Relaxed structures: CoPd2

Biaxial strain was applied to CoPd2 in the (001) plane. Positive strain is tensile. Indices refer to the conventional cell of the ordered crystal (Immm). On the cubic axes of the simpler crystal in which Co and Pd aren't told apart, (001) is of the type {110}. The atoms and the rest of the lattice relaxed, so that the only stress is the imposed one.

CoPd2 (Immm), spin-polarized, relaxed in LDA (GPAW):
{"group": "Immm", "cell": {"a": 2.655, "b": 3.667, "c": 8.012}, "sites": [["Co", "2a", 0, 0, 0], ["Pd", "4i", 0, 0, 0.3383]]}

CoPd2 (Immm), +0.75% biaxial strain in the (001) plane, spin-polarized, relaxed in PBEsol (VASP):
{"group": "Immm", "cell": {"a": 2.7, "b": 3.73, "c": 8.028}, "sites": [["Co", "2a", 0, 0, 0], ["Pd", "4i", 0, 0, 0.3376]]}

CoPd2 (Immm), +0.75% biaxial strain in the (001) plane, spin-polarized, relaxed in r2SCAN (VASP):
{"group": "Immm", "cell": {"a": 2.726, "b": 3.784, "c": 8.159}, "sites": [["Co", "2a", 0, 0, 0], ["Pd", "4i", 0, 0, 0.3381]]}

CoPd2 (Immm), +1.5% biaxial strain in the (001) plane, spin-polarized, relaxed in PBEsol (VASP):
{"group": "Immm", "cell": {"a": 2.72, "b": 3.757, "c": 7.978}, "sites": [["Co", "2a", 0, 0, 0], ["Pd", "4i", 0, 0, 0.3369]]}

CoPd2 (Immm), +1.5% biaxial strain in the (001) plane, spin-polarized, relaxed in r2SCAN (VASP):
{"group": "Immm", "cell": {"a": 2.747, "b": 3.812, "c": 8.105}, "sites": [["Co", "2a", 0, 0, 0], ["Pd", "4i", 0, 0, 0.3374]]}

CoPd2 (Immm), +2.25% biaxial strain in the (001) plane, spin-polarized, relaxed in PBEsol (VASP):
{"group": "Immm", "cell": {"a": 2.74, "b": 3.785, "c": 7.931}, "sites": [["Co", "2a", 0, 0, 0], ["Pd", "4i", 0, 0, 0.3362]]}

CoPd2 (Immm), +2.25% biaxial strain in the (001) plane, spin-polarized, relaxed in LDA (GPAW):
{"group": "Immm", "cell": {"a": 2.715, "b": 3.75, "c": 7.857}, "sites": [["Co", "2a", 0, 0, 0], ["Pd", "4i", 0, 0, 0.3361]]}

CoPd2 (Immm), +2.25% biaxial strain in the (001) plane, spin-polarized, relaxed in r2SCAN (VASP):
{"group": "Immm", "cell": {"a": 2.767, "b": 3.84, "c": 8.055}, "sites": [["Co", "2a", 0, 0, 0], ["Pd", "4i", 0, 0, 0.3367]]}

CoPd2 (Immm), +2.25% biaxial strain in the (001) plane, other dimensions held, spin-polarized, relaxed in PBEsol (VASP):
{"group": "Immm", "cell": {"a": 2.74, "b": 3.785, "c": 8.083}, "sites": [["Co", "2a", 0, 0, 0], ["Pd", "4i", 0, 0, 0.3372]]}

CoPd2 (Immm), +2.25% biaxial strain in the (001) plane, other dimensions held, spin-polarized, relaxed in r2SCAN (VASP):
{"group": "Immm", "cell": {"a": 2.767, "b": 3.84, "c": 8.218}, "sites": [["Co", "2a", 0, 0, 0], ["Pd", "4i", 0, 0, 0.3379]]}
